Relaxed structures from a DFT study of an adlayer of Cp on Si-terminated NbSi2(10-12)

They can include metastable forms and reference structures, such as a clean host or a free molecule. Learned potentials proposed many of the starting structures, and made any amorphous part.

A slab (C5H5Nb27Si60), relaxed in rev-vdW-DF2 with the first 45 atoms held:
97
Lattice="14.3393 0 0 -4.658 10.7008 0 0 0 25" pbc="T T F"
Si 10.837 1.617 6
Si 6.56 2.243 6.037
Si -0.275 5.184 6
Si 9.787 5.81 6.037
Si 2.952 8.751 6
Si -1.325 9.377 6.037
Si 13.782 0.504 6.487
Si 2.67 4.071 6.487
Si 5.897 7.638 6.487
Nb 8.364 0.541 6.881
Si 4.105 1.081 6.863
Nb 11.592 4.108 6.881
Si 7.332 4.648 6.863
Nb 0.479 7.674 6.881
Si 10.559 8.215 6.863
Nb 0.284 2.986 7.313
Nb 3.511 6.553 7.313
Nb 6.738 10.12 7.313
Nb 1.702 0.082 7.744
Nb 4.929 3.648 7.744
Nb 8.156 7.215 7.744
Si 9.119 3.031 7.763
Si -1.993 6.598 7.763
Si 1.234 10.165 7.763
Si 12.238 1.901 8.138
Si 1.126 5.468 8.138
Si 4.353 9.035 8.138
Si 6.803 2.023 8.588
Si 2.526 2.649 8.626
Si 10.03 5.59 8.588
Si 5.753 6.216 8.626
Si -1.082 9.157 8.588
Si 8.981 9.783 8.626
Si 9.748 0.911 9.076
Si -1.364 4.478 9.076
Si 1.863 8.045 9.076
Nb 4.331 0.947 9.47
Si 0.071 1.487 9.451
Nb 7.558 4.514 9.47
Si 3.298 5.054 9.451
Nb 10.785 8.081 9.47
Si 6.525 8.621 9.451
Nb 10.589 3.393 9.901
Nb -0.523 6.96 9.901
Nb 2.704 10.526 9.901
Nb 12.004 0.492 10.306
Si 5.085 3.431 10.319
Nb 0.894 4.074 10.322
Si 8.304 6.987 10.32
Nb 4.119 7.629 10.31
Si -2.809 10.557 10.317
Si 8.221 2.304 10.712
Si 11.443 5.874 10.715
Si 0.336 9.441 10.72
Si 2.742 2.425 11.221
Si 12.839 3.066 11.186
Si 1.748 6.694 11.199
Si 9.178 9.562 11.247
Si 4.949 10.201 11.177
Si 5.957 5.998 11.253
Si 5.717 1.344 11.677
Si 8.933 4.894 11.714
Si -2.175 8.473 11.705
Nb 0.302 1.36 12.036
Nb 3.539 4.945 12.024
Nb 6.758 8.513 12.035
Si 10.459 1.899 12.209
Si 2.565 9.038 12.212
Si -0.638 5.439 12.251
Nb 3.347 0.218 12.395
Nb 6.582 3.774 12.408
Nb 9.796 7.343 12.402
Si 12.263 0.206 12.943
Nb 7.963 0.887 12.871
Si 1.216 3.654 12.922
Nb 11.195 4.441 12.867
Si 4.384 7.355 12.943
Nb 0.071 8.034 12.925
Si 4.198 2.633 13.204
Si 7.417 6.2 13.215
Si -3.69 9.756 13.21
Si 1.617 5.91 13.547
Si -2.246 6.856 13.531
Si 12.766 2.556 13.578
Si 8.913 3.293 13.606
Si 4.935 9.743 13.57
Si 1.006 10.503 13.567
H 1.85 8.555 15.247
C 1.19 7.689 15.286
C 1.699 6.289 15.462
C -0.161 7.697 15.672
H 2.725 6.134 15.818
H -0.773 8.59 15.782
C 0.583 5.562 16.079
C -0.507 6.384 16.169
H 0.613 4.503 16.335
H -1.495 6.095 16.525

A slab (C5H5Nb27Si60), relaxed in rev-vdW-DF2 with the first 45 atoms held:
97
Lattice="14.3393 0 0 -4.658 10.7008 0 0 0 25" pbc="T T F"
Si 10.837 1.617 6
Si 6.56 2.243 6.037
Si -0.275 5.184 6
Si 9.787 5.81 6.037
Si 2.952 8.751 6
Si -1.325 9.377 6.037
Si 13.782 0.504 6.487
Si 2.67 4.071 6.487
Si 5.897 7.638 6.487
Nb 8.364 0.541 6.881
Si 4.105 1.081 6.863
Nb 11.592 4.108 6.881
Si 7.332 4.648 6.863
Nb 0.479 7.674 6.881
Si 10.559 8.215 6.863
Nb 0.284 2.986 7.313
Nb 3.511 6.553 7.313
Nb 6.738 10.12 7.313
Nb 1.702 0.082 7.744
Nb 4.929 3.648 7.744
Nb 8.156 7.215 7.744
Si 9.119 3.031 7.763
Si -1.993 6.598 7.763
Si 1.234 10.165 7.763
Si 12.238 1.901 8.138
Si 1.126 5.468 8.138
Si 4.353 9.035 8.138
Si 6.803 2.023 8.588
Si 2.526 2.649 8.626
Si 10.03 5.59 8.588
Si 5.753 6.216 8.626
Si -1.082 9.157 8.588
Si 8.981 9.783 8.626
Si 9.748 0.911 9.076
Si -1.364 4.478 9.076
Si 1.863 8.045 9.076
Nb 4.331 0.947 9.47
Si 0.071 1.487 9.451
Nb 7.558 4.514 9.47
Si 3.298 5.054 9.451
Nb 10.785 8.081 9.47
Si 6.525 8.621 9.451
Nb 10.589 3.393 9.901
Nb -0.523 6.96 9.901
Nb 2.704 10.526 9.901
Nb 12.006 0.508 10.322
Si 5.077 3.421 10.32
Nb 0.892 4.062 10.309
Si 8.303 6.991 10.317
Nb 4.119 7.626 10.306
Si -2.8 10.565 10.319
Si 8.216 2.307 10.715
Si 11.449 5.874 10.719
Si 0.337 9.438 10.712
Si 12.861 3.127 11.199
Si 5.951 5.996 11.248
Si 1.722 6.635 11.177
Si 9.195 9.56 11.222
Si 4.954 10.2 11.186
Si 2.73 2.432 11.252
Si 5.706 1.327 11.714
Si 8.938 4.906 11.705
Si -2.168 8.478 11.676
Nb 0.312 1.378 12.024
Nb 3.531 4.947 12.035
Nb 6.757 8.494 12.036
Si -0.662 5.471 12.212
Si 2.575 9.034 12.209
Si 10.474 1.873 12.252
Nb 3.355 0.207 12.408
Nb 6.569 3.777 12.402
Nb 9.802 7.352 12.394
Si 12.325 0.091 12.923
Nb 7.968 0.874 12.868
Si 1.157 3.789 12.942
Nb 11.184 4.468 12.925
Si 4.378 7.341 12.943
Nb 0.078 8.021 12.871
Si 4.19 2.633 13.214
Si 7.423 6.19 13.21
Si -3.686 9.767 13.203
Si 12.733 2.347 13.548
Si 8.867 3.289 13.532
Si 1.708 6.176 13.57
Si -2.221 6.937 13.566
Si 4.883 9.692 13.578
Si 1.028 10.428 13.606
H -1.367 4.998 15.24
C 12.313 4.131 15.281
C 12.823 2.733 15.462
C 10.962 4.14 15.67
H -0.49 2.58 15.814
H 10.349 5.034 15.778
C 11.709 2.008 16.084
C 10.618 2.829 16.173
H 11.74 0.95 16.343
H 9.631 2.541 16.531

A slab (C5H5Nb27Si60), relaxed in rev-vdW-DF2 with the first 45 atoms held:
97
Lattice="14.3393 0 0 -4.658 10.7008 0 0 0 25" pbc="T T F"
Si 10.837 1.617 6
Si 6.56 2.243 6.037
Si -0.275 5.184 6
Si 9.787 5.81 6.037
Si 2.952 8.751 6
Si -1.325 9.377 6.037
Si 13.782 0.504 6.487
Si 2.67 4.071 6.487
Si 5.897 7.638 6.487
Nb 8.364 0.541 6.881
Si 4.105 1.081 6.863
Nb 11.592 4.108 6.881
Si 7.332 4.648 6.863
Nb 0.479 7.674 6.881
Si 10.559 8.215 6.863
Nb 0.284 2.986 7.313
Nb 3.511 6.553 7.313
Nb 6.738 10.12 7.313
Nb 1.702 0.082 7.744
Nb 4.929 3.648 7.744
Nb 8.156 7.215 7.744
Si 9.119 3.031 7.763
Si -1.993 6.598 7.763
Si 1.234 10.165 7.763
Si 12.238 1.901 8.138
Si 1.126 5.468 8.138
Si 4.353 9.035 8.138
Si 6.803 2.023 8.588
Si 2.526 2.649 8.626
Si 10.03 5.59 8.588
Si 5.753 6.216 8.626
Si -1.082 9.157 8.588
Si 8.981 9.783 8.626
Si 9.748 0.911 9.076
Si -1.364 4.478 9.076
Si 1.863 8.045 9.076
Nb 4.331 0.947 9.47
Si 0.071 1.487 9.451
Nb 7.558 4.514 9.47
Si 3.298 5.054 9.451
Nb 10.785 8.081 9.47
Si 6.525 8.621 9.451
Nb 10.589 3.393 9.901
Nb -0.523 6.96 9.901
Nb 2.704 10.526 9.901
Nb 12.009 0.497 10.319
Si 5.08 3.42 10.319
Nb 0.896 4.057 10.313
Si 8.325 6.997 10.328
Nb 4.118 7.627 10.303
Si -2.8 10.57 10.314
Si 8.216 2.307 10.707
Si 11.449 5.845 10.731
Si 0.346 9.444 10.704
Si 12.834 3.095 11.193
Si 5.942 5.991 11.216
Si 1.725 6.627 11.17
Si 9.185 9.553 11.233
Si 4.951 10.198 11.181
Si 2.734 2.438 11.254
Si 5.701 1.329 11.719
Si 8.957 4.908 11.721
Si -2.168 8.509 11.688
Nb 0.317 1.386 12.022
Nb 3.539 4.953 12.035
Nb 6.756 8.514 12.034
Si 10.47 1.868 12.193
Si -0.645 5.463 12.215
Si 2.579 9.031 12.209
Nb 3.355 0.214 12.411
Nb 6.583 3.777 12.398
Nb 9.808 7.346 12.432
Nb 0.102 8.041 12.829
Nb 7.964 0.867 12.858
Si 4.385 7.352 12.937
Si 12.307 0.141 12.968
Si 1.165 3.803 12.955
Nb 11.21 4.45 12.955
Si 4.194 2.648 13.217
Si 7.362 6.221 13.17
Si -3.708 9.81 13.194
Si 12.762 2.458 13.537
Si 8.889 3.224 13.501
Si 1.74 6.202 13.566
Si -2.163 6.872 13.573
Si 4.896 9.708 13.576
Si 1.034 10.423 13.605
C -2.329 5.371 15.442
H -1.411 4.797 15.545
C 10.697 4.864 15.535
C -2.387 6.848 15.554
C 9.802 5.985 15.689
C 10.535 7.156 15.734
H 10.455 3.831 15.773
H 8.72 5.908 15.787
H 10.135 8.161 15.854
H -1.599 7.401 16.067

A slab (C5H5Nb27Si60), relaxed in rev-vdW-DF2 with the first 45 atoms held:
97
Lattice="14.3393 0 0 -4.658 10.7008 0 0 0 25" pbc="T T F"
Si 10.837 1.617 6
Si 6.56 2.243 6.037
Si -0.275 5.184 6
Si 9.787 5.81 6.037
Si 2.952 8.751 6
Si -1.325 9.377 6.037
Si 13.782 0.504 6.487
Si 2.67 4.071 6.487
Si 5.897 7.638 6.487
Nb 8.364 0.541 6.881
Si 4.105 1.081 6.863
Nb 11.592 4.108 6.881
Si 7.332 4.648 6.863
Nb 0.479 7.674 6.881
Si 10.559 8.215 6.863
Nb 0.284 2.986 7.313
Nb 3.511 6.553 7.313
Nb 6.738 10.12 7.313
Nb 1.702 0.082 7.744
Nb 4.929 3.648 7.744
Nb 8.156 7.215 7.744
Si 9.119 3.031 7.763
Si -1.993 6.598 7.763
Si 1.234 10.165 7.763
Si 12.238 1.901 8.138
Si 1.126 5.468 8.138
Si 4.353 9.035 8.138
Si 6.803 2.023 8.588
Si 2.526 2.649 8.626
Si 10.03 5.59 8.588
Si 5.753 6.216 8.626
Si -1.082 9.157 8.588
Si 8.981 9.783 8.626
Si 9.748 0.911 9.076
Si -1.364 4.478 9.076
Si 1.863 8.045 9.076
Nb 4.331 0.947 9.47
Si 0.071 1.487 9.451
Nb 7.558 4.514 9.47
Si 3.298 5.054 9.451
Nb 10.785 8.081 9.47
Si 6.525 8.621 9.451
Nb 10.589 3.393 9.901
Nb -0.523 6.96 9.901
Nb 2.704 10.526 9.901
Nb 12.005 0.491 10.308
Si 5.088 3.431 10.314
Nb 0.898 4.065 10.314
Si 8.307 6.989 10.314
Nb 4.119 7.628 10.308
Si -2.801 10.554 10.318
Si 8.221 2.305 10.706
Si 11.453 5.859 10.705
Si 0.335 9.441 10.73
Si 1.724 6.627 11.132
Si 12.839 3.062 11.185
Si 9.183 9.567 11.233
Si 4.954 10.197 11.174
Si 2.72 2.439 11.261
Si 5.955 6.001 11.254
Si 5.718 1.34 11.682
Si 8.927 4.89 11.7
Si -2.152 8.46 11.753
Nb 0.314 1.384 12.033
Nb 3.546 4.944 12.026
Nb 6.769 8.515 12.034
Si 10.457 1.879 12.209
Si 2.573 9.032 12.211
Si -0.664 5.491 12.274
Nb 3.357 0.217 12.39
Nb 6.58 3.772 12.4
Nb 9.795 7.338 12.388
Nb 11.171 4.41 12.823
Si 12.286 0.2 12.948
Nb 7.967 0.882 12.855
Si 4.393 7.376 12.937
Nb 0.115 8.038 12.929
Si 1.127 3.804 12.96
Si 4.218 2.635 13.196
Si 7.444 6.205 13.201
Si -3.738 9.796 13.204
Si 1.801 6.205 13.485
Si 12.761 2.547 13.577
Si 8.91 3.29 13.594
Si -2.311 6.754 13.625
Si 4.944 9.755 13.574
Si 1.046 10.501 13.581
H -1.162 9.326 15.242
C -0.945 8.267 15.359
C -1.994 7.227 15.524
C 0.271 7.718 15.771
H -2.976 7.526 15.912
H 1.212 8.26 15.855
C -1.3 6.088 16.132
C 0.035 6.375 16.241
H -1.778 5.14 16.375
H 0.807 5.696 16.601

A slab (C5H5Nb27Si60), relaxed in rev-vdW-DF2 with the first 45 atoms held:
97
Lattice="14.3393 0 0 -4.658 10.7008 0 0 0 25" pbc="T T F"
Si 10.837 1.617 6
Si 6.56 2.243 6.037
Si -0.275 5.184 6
Si 9.787 5.81 6.037
Si 2.952 8.751 6
Si -1.325 9.377 6.037
Si 13.782 0.504 6.487
Si 2.67 4.071 6.487
Si 5.897 7.638 6.487
Nb 8.364 0.541 6.881
Si 4.105 1.081 6.863
Nb 11.592 4.108 6.881
Si 7.332 4.648 6.863
Nb 0.479 7.674 6.881
Si 10.559 8.215 6.863
Nb 0.284 2.986 7.313
Nb 3.511 6.553 7.313
Nb 6.738 10.12 7.313
Nb 1.702 0.082 7.744
Nb 4.929 3.648 7.744
Nb 8.156 7.215 7.744
Si 9.119 3.031 7.763
Si -1.993 6.598 7.763
Si 1.234 10.165 7.763
Si 12.238 1.901 8.138
Si 1.126 5.468 8.138
Si 4.353 9.035 8.138
Si 6.803 2.023 8.588
Si 2.526 2.649 8.626
Si 10.03 5.59 8.588
Si 5.753 6.216 8.626
Si -1.082 9.157 8.588
Si 8.981 9.783 8.626
Si 9.748 0.911 9.076
Si -1.364 4.478 9.076
Si 1.863 8.045 9.076
Nb 4.331 0.947 9.47
Si 0.071 1.487 9.451
Nb 7.558 4.514 9.47
Si 3.298 5.054 9.451
Nb 10.785 8.081 9.47
Si 6.525 8.621 9.451
Nb 10.589 3.393 9.901
Nb -0.523 6.96 9.901
Nb 2.704 10.526 9.901
Nb 12.005 0.491 10.302
Si 5.096 3.429 10.343
Nb 0.892 4.061 10.307
Si 8.323 7.008 10.318
Nb 4.129 7.624 10.301
Si -2.8 10.56 10.316
Si 8.221 2.309 10.713
Si 11.45 5.866 10.705
Si 0.336 9.435 10.706
Si 2.715 2.417 11.217
Si 12.837 3.072 11.178
Si 1.717 6.644 11.184
Si 9.188 9.569 11.242
Si 4.943 10.199 11.165
Si 5.931 5.986 11.342
Si 5.704 1.329 11.717
Si -2.168 8.468 11.706
Si 8.904 4.888 11.773
Nb 0.308 1.381 12.033
Nb 3.508 4.947 12.029
Nb 6.763 8.542 12.011
Si 10.498 1.87 12.172
Si -0.646 5.467 12.207
Si 2.563 9.037 12.209
Nb 3.356 0.198 12.397
Nb 9.838 7.344 12.382
Nb 6.568 3.745 12.479
Si 12.288 0.221 12.945
Nb 7.97 0.871 12.854
Si 1.145 3.79 12.945
Nb 11.195 4.449 12.861
Si 4.342 7.388 12.924
Nb 0.082 8.024 12.865
Si 4.115 2.621 13.185
Si 7.501 6.342 13.236
Si -3.695 9.767 13.209
Si 12.812 2.596 13.575
Si 8.989 3.196 13.56
Si 1.667 6.146 13.581
Si -2.187 6.858 13.588
Si 4.968 9.765 13.568
Si 1.037 10.429 13.605
H 5.007 4.953 14.727
C 6.055 4.855 14.995
C 6.979 6.011 15.139
H 6.555 6.98 15.438
H 6.225 2.749 15.639
C 6.659 3.745 15.567
C 8.11 5.489 15.907
C 7.926 4.146 16.127
H 8.984 6.075 16.186
H 8.62 3.482 16.641

A slab (C10H10Nb27Si60), relaxed in rev-vdW-DF2 with the first 45 atoms held:
107
Lattice="14.3393 0 0 -4.658 10.7008 0 0 0 25" pbc="T T F"
Si 10.837 1.617 6
Si 6.56 2.243 6.037
Si -0.275 5.184 6
Si 9.787 5.81 6.037
Si 2.952 8.751 6
Si -1.325 9.377 6.037
Si 13.782 0.504 6.487
Si 2.67 4.071 6.487
Si 5.897 7.638 6.487
Nb 8.364 0.541 6.881
Si 4.105 1.081 6.863
Nb 11.592 4.108 6.881
Si 7.332 4.648 6.863
Nb 0.479 7.674 6.881
Si 10.559 8.215 6.863
Nb 0.284 2.986 7.313
Nb 3.511 6.553 7.313
Nb 6.738 10.12 7.313
Nb 1.702 0.082 7.744
Nb 4.929 3.648 7.744
Nb 8.156 7.215 7.744
Si 9.119 3.031 7.763
Si -1.993 6.598 7.763
Si 1.234 10.165 7.763
Si 12.238 1.901 8.138
Si 1.126 5.468 8.138
Si 4.353 9.035 8.138
Si 6.803 2.023 8.588
Si 2.526 2.649 8.626
Si 10.03 5.59 8.588
Si 5.753 6.216 8.626
Si -1.082 9.157 8.588
Si 8.981 9.783 8.626
Si 9.748 0.911 9.076
Si -1.364 4.478 9.076
Si 1.863 8.045 9.076
Nb 4.331 0.947 9.47
Si 0.071 1.487 9.451
Nb 7.558 4.514 9.47
Si 3.298 5.054 9.451
Nb 10.785 8.081 9.47
Si 6.525 8.621 9.451
Nb 10.589 3.393 9.901
Nb -0.523 6.96 9.901
Nb 2.704 10.526 9.901
Nb 12.006 0.491 10.311
Si 5.083 3.43 10.32
Nb 0.892 4.076 10.324
Si 8.312 6.998 10.319
Si -2.821 10.551 10.312
Nb 4.133 7.663 10.411
Si 8.227 2.282 10.734
Si 11.451 5.877 10.713
Si 0.302 9.443 10.707
Si 6.021 5.97 11.146
Si 2.74 2.422 11.192
Si 12.84 3.063 11.178
Si 1.769 6.705 11.236
Si 9.195 9.565 11.24
Si 4.978 10.277 11.194
Si 5.735 1.355 11.681
Si 8.947 4.923 11.678
Si -2.198 8.476 11.718
Nb 0.3 1.357 12.033
Nb 3.536 4.918 12.029
Nb 6.786 8.503 12.008
Si 2.434 9.046 12.116
Si 10.442 1.908 12.21
Si -0.662 5.432 12.242
Nb 3.328 0.221 12.381
Nb 6.581 3.783 12.405
Nb 9.782 7.348 12.42
Nb 11.199 4.454 12.839
Si 1.242 3.609 12.927
Nb 0.042 8.029 12.923
Si 12.282 0.177 12.962
Nb 7.958 0.869 12.95
Si 4.845 6.904 13.128
Si 4.168 2.618 13.192
Si -3.718 9.763 13.234
Si 7.374 6.213 13.256
Si 4.59 9.247 13.344
Si 1.548 5.855 13.534
Si -2.264 6.853 13.542
Si 0.945 10.476 13.504
Si 12.774 2.551 13.56
Si 8.903 3.291 13.62
H 1.931 8.54 15.146
C 1.243 7.701 15.238
H 9.928 0.995 15.275
C 9.011 1.576 15.358
C 1.712 6.292 15.436
C 7.725 1.071 15.637
C 8.988 3.041 15.614
C -0.098 7.761 15.655
H 7.501 0.017 15.777
H 2.744 6.111 15.759
H -0.686 8.672 15.754
H 9.869 3.54 16.023
C 6.895 2.165 16.076
C 7.643 3.318 16.108
C 0.593 5.616 16.103
C -0.469 6.473 16.196
H 5.837 2.082 16.318
H 7.28 4.312 16.36
H 0.597 4.563 16.381
H -1.458 6.225 16.579

A slab (C10H10Nb27Si60), relaxed in rev-vdW-DF2 with the first 45 atoms held:
107
Lattice="14.3393 0 0 -4.658 10.7008 0 0 0 25" pbc="T T F"
Si 10.837 1.617 6
Si 6.56 2.243 6.037
Si -0.275 5.184 6
Si 9.787 5.81 6.037
Si 2.952 8.751 6
Si -1.325 9.377 6.037
Si 13.782 0.504 6.487
Si 2.67 4.071 6.487
Si 5.897 7.638 6.487
Nb 8.364 0.541 6.881
Si 4.105 1.081 6.863
Nb 11.592 4.108 6.881
Si 7.332 4.648 6.863
Nb 0.479 7.674 6.881
Si 10.559 8.215 6.863
Nb 0.284 2.986 7.313
Nb 3.511 6.553 7.313
Nb 6.738 10.12 7.313
Nb 1.702 0.082 7.744
Nb 4.929 3.648 7.744
Nb 8.156 7.215 7.744
Si 9.119 3.031 7.763
Si -1.993 6.598 7.763
Si 1.234 10.165 7.763
Si 12.238 1.901 8.138
Si 1.126 5.468 8.138
Si 4.353 9.035 8.138
Si 6.803 2.023 8.588
Si 2.526 2.649 8.626
Si 10.03 5.59 8.588
Si 5.753 6.216 8.626
Si -1.082 9.157 8.588
Si 8.981 9.783 8.626
Si 9.748 0.911 9.076
Si -1.364 4.478 9.076
Si 1.863 8.045 9.076
Nb 4.331 0.947 9.47
Si 0.071 1.487 9.451
Nb 7.558 4.514 9.47
Si 3.298 5.054 9.451
Nb 10.785 8.081 9.47
Si 6.525 8.621 9.451
Nb 10.589 3.393 9.901
Nb -0.523 6.96 9.901
Nb 2.704 10.526 9.901
Nb 12.003 0.514 10.336
Si 5.069 3.42 10.314
Nb 0.89 4.06 10.305
Si 8.303 6.995 10.313
Nb 4.119 7.638 10.319
Si -2.81 10.563 10.315
Si 8.216 2.311 10.719
Si 11.448 5.873 10.724
Si 0.33 9.442 10.714
Si 2.73 2.428 11.237
Si 12.862 3.134 11.213
Si 5.973 5.986 11.205
Si 1.73 6.636 11.185
Si 9.199 9.561 11.211
Si 4.979 10.26 11.203
Si 5.703 1.343 11.707
Si 8.947 4.918 11.683
Si -2.171 8.486 11.672
Nb 0.304 1.376 12.025
Nb 3.525 4.921 12.033
Nb 6.757 8.488 12.027
Si 10.437 1.887 12.237
Si -0.662 5.475 12.181
Si 2.578 8.999 12.233
Nb 3.335 0.215 12.402
Nb 6.564 3.785 12.387
Nb 9.796 7.358 12.393
Si 12.342 0.07 12.944
Nb 7.947 0.89 12.919
Si 1.181 3.749 12.935
Nb 11.187 4.481 12.947
Si 4.473 7.174 12.922
Nb 0.075 8.007 12.871
Si 4.174 2.621 13.22
Si 7.415 6.183 13.209
Si -3.712 9.767 13.211
Si 8.853 3.361 13.533
Si 4.787 9.429 13.531
Si 0.969 10.414 13.519
Si 12.695 2.325 13.553
Si 1.639 6.105 13.568
Si -2.233 6.955 13.555
H -1.086 5.022 15.036
H 9.641 1.337 15.23
C -1.794 4.216 15.228
C 8.977 0.477 15.257
C 4.825 9.779 15.448
C 12.968 2.801 15.459
C 7.621 0.495 15.633
H -0.325 2.582 15.698
C 11.246 4.357 15.737
H 7.018 1.394 15.75
H 10.693 5.292 15.805
H 5.843 9.624 15.828
C 3.698 9.059 16.056
C 2.611 9.885 16.137
C 11.888 2.214 16.252
H 3.719 8.001 16.316
C 10.87 3.124 16.379
H 1.62 9.601 16.488
H 11.883 1.183 16.604
H 9.911 2.952 16.866

A slab (C10H10Nb27Si60), relaxed in rev-vdW-DF2 with the first 45 atoms held:
107
Lattice="14.3393 0 0 -4.658 10.7008 0 0 0 25" pbc="T T F"
Si 10.837 1.617 6
Si 6.56 2.243 6.037
Si -0.275 5.184 6
Si 9.787 5.81 6.037
Si 2.952 8.751 6
Si -1.325 9.377 6.037
Si 13.782 0.504 6.487
Si 2.67 4.071 6.487
Si 5.897 7.638 6.487
Nb 8.364 0.541 6.881
Si 4.105 1.081 6.863
Nb 11.592 4.108 6.881
Si 7.332 4.648 6.863
Nb 0.479 7.674 6.881
Si 10.559 8.215 6.863
Nb 0.284 2.986 7.313
Nb 3.511 6.553 7.313
Nb 6.738 10.12 7.313
Nb 1.702 0.082 7.744
Nb 4.929 3.648 7.744
Nb 8.156 7.215 7.744
Si 9.119 3.031 7.763
Si -1.993 6.598 7.763
Si 1.234 10.165 7.763
Si 12.238 1.901 8.138
Si 1.126 5.468 8.138
Si 4.353 9.035 8.138
Si 6.803 2.023 8.588
Si 2.526 2.649 8.626
Si 10.03 5.59 8.588
Si 5.753 6.216 8.626
Si -1.082 9.157 8.588
Si 8.981 9.783 8.626
Si 9.748 0.911 9.076
Si -1.364 4.478 9.076
Si 1.863 8.045 9.076
Nb 4.331 0.947 9.47
Si 0.071 1.487 9.451
Nb 7.558 4.514 9.47
Si 3.298 5.054 9.451
Nb 10.785 8.081 9.47
Si 6.525 8.621 9.451
Nb 10.589 3.393 9.901
Nb -0.523 6.96 9.901
Nb 2.704 10.526 9.901
Nb 12.003 0.514 10.336
Si 5.069 3.42 10.314
Nb 0.89 4.06 10.305
Si 8.303 6.994 10.313
Nb 4.119 7.638 10.319
Si -2.81 10.563 10.315
Si 8.216 2.312 10.719
Si 11.448 5.873 10.724
Si 0.33 9.441 10.714
Si 2.73 2.428 11.237
Si 12.861 3.134 11.213
Si 5.972 5.986 11.206
Si 1.729 6.636 11.185
Si 9.199 9.56 11.211
Si 4.979 10.26 11.201
Si 5.703 1.343 11.707
Si 8.947 4.918 11.683
Si -2.172 8.486 11.672
Nb 0.304 1.375 12.025
Nb 3.525 4.922 12.033
Nb 6.757 8.488 12.027
Si 10.437 1.885 12.24
Si -0.663 5.475 12.181
Si 2.579 8.999 12.233
Nb 3.335 0.215 12.402
Nb 6.563 3.784 12.387
Nb 9.796 7.358 12.393
Si 12.342 0.069 12.944
Nb 7.946 0.889 12.919
Si 1.181 3.749 12.935
Nb 11.187 4.481 12.947
Si 4.472 7.176 12.921
Nb 0.075 8.006 12.871
Si 4.174 2.621 13.22
Si 7.415 6.183 13.209
Si -3.712 9.767 13.211
Si 8.852 3.36 13.533
Si 4.79 9.432 13.531
Si 0.968 10.412 13.517
Si 12.693 2.324 13.553
Si 1.639 6.104 13.568
Si -2.233 6.954 13.555
H -1.085 5.016 15.038
H 9.603 1.345 15.249
C -1.797 4.213 15.229
C 8.953 0.475 15.263
C 4.822 9.783 15.448
C 12.959 2.795 15.46
C 7.595 0.469 15.635
H -0.336 2.572 15.703
C 11.243 4.358 15.734
H 6.979 1.358 15.759
H 10.693 5.295 15.801
H 5.841 9.643 15.83
C 3.704 9.043 16.049
C 2.604 9.85 16.13
C 11.874 2.212 16.248
H 3.742 7.984 16.302
C 10.859 3.126 16.374
H 1.617 9.548 16.476
H 11.864 1.181 16.599
H 9.899 2.958 16.859

A slab (C10H10Nb27Si60), relaxed in rev-vdW-DF2 with the first 45 atoms held:
107
Lattice="14.3393 0 0 -4.658 10.7008 0 0 0 25" pbc="T T F"
Si 10.837 1.617 6
Si 6.56 2.243 6.037
Si -0.275 5.184 6
Si 9.787 5.81 6.037
Si 2.952 8.751 6
Si -1.325 9.377 6.037
Si 13.782 0.504 6.487
Si 2.67 4.071 6.487
Si 5.897 7.638 6.487
Nb 8.364 0.541 6.881
Si 4.105 1.081 6.863
Nb 11.592 4.108 6.881
Si 7.332 4.648 6.863
Nb 0.479 7.674 6.881
Si 10.559 8.215 6.863
Nb 0.284 2.986 7.313
Nb 3.511 6.553 7.313
Nb 6.738 10.12 7.313
Nb 1.702 0.082 7.744
Nb 4.929 3.648 7.744
Nb 8.156 7.215 7.744
Si 9.119 3.031 7.763
Si -1.993 6.598 7.763
Si 1.234 10.165 7.763
Si 12.238 1.901 8.138
Si 1.126 5.468 8.138
Si 4.353 9.035 8.138
Si 6.803 2.023 8.588
Si 2.526 2.649 8.626
Si 10.03 5.59 8.588
Si 5.753 6.216 8.626
Si -1.082 9.157 8.588
Si 8.981 9.783 8.626
Si 9.748 0.911 9.076
Si -1.364 4.478 9.076
Si 1.863 8.045 9.076
Nb 4.331 0.947 9.47
Si 0.071 1.487 9.451
Nb 7.558 4.514 9.47
Si 3.298 5.054 9.451
Nb 10.785 8.081 9.47
Si 6.525 8.621 9.451
Nb 10.589 3.393 9.901
Nb -0.523 6.96 9.901
Nb 2.704 10.526 9.901
Nb 12.004 0.508 10.318
Si 5.088 3.437 10.315
Nb 0.899 4.059 10.302
Si 8.305 6.992 10.31
Nb 4.118 7.624 10.3
Si -2.788 10.569 10.338
Si 8.22 2.301 10.708
Si 11.449 5.872 10.713
Si 0.338 9.442 10.713
Si 12.854 3.128 11.192
Si 5.958 6 11.236
Si 1.714 6.631 11.162
Si 9.182 9.549 11.193
Si 4.955 10.203 11.181
Si 2.707 2.42 11.337
Si 8.949 4.914 11.7
Si -2.17 8.481 11.682
Si 5.679 1.32 11.773
Nb 0.286 1.376 12.018
Nb 3.53 4.973 12.01
Nb 6.755 8.493 12.034
Si 10.479 1.869 12.245
Si -0.675 5.473 12.207
Si 2.608 9.004 12.168
Nb 6.598 3.782 12.376
Nb 9.8 7.347 12.383
Nb 3.339 0.182 12.477
Si 12.312 0.096 12.92
Nb 7.969 0.871 12.864
Si 1.111 3.821 12.922
Nb 11.187 4.469 12.924
Si 4.4 7.336 12.943
Nb 0.082 8.004 12.858
Si 4.266 2.775 13.236
Si 7.414 6.187 13.21
Si -3.767 9.751 13.184
Si 12.725 2.349 13.55
Si 8.877 3.284 13.514
Si 1.753 6.208 13.564
Si -2.219 6.938 13.567
Si 4.885 9.689 13.575
Si 1.095 10.33 13.564
H 1.775 1.366 14.714
C 2.818 1.291 15.008
C 3.725 2.46 15.139
H -1.363 4.991 15.241
C 12.308 4.132 15.281
H 3.291 3.431 15.415
C 12.801 2.727 15.469
C 3.435 0.197 15.596
C 10.952 4.156 15.652
H -1.639 9.893 15.668
H -0.519 2.566 15.841
H 10.349 5.056 15.756
C 4.86 1.965 15.918
C 11.672 2.015 16.081
C 4.694 0.622 16.155
H 5.726 2.567 16.188
C 10.59 2.848 16.155
H 11.687 0.956 16.337
H 9.595 2.57 16.5
H 0.741 10.672 16.672
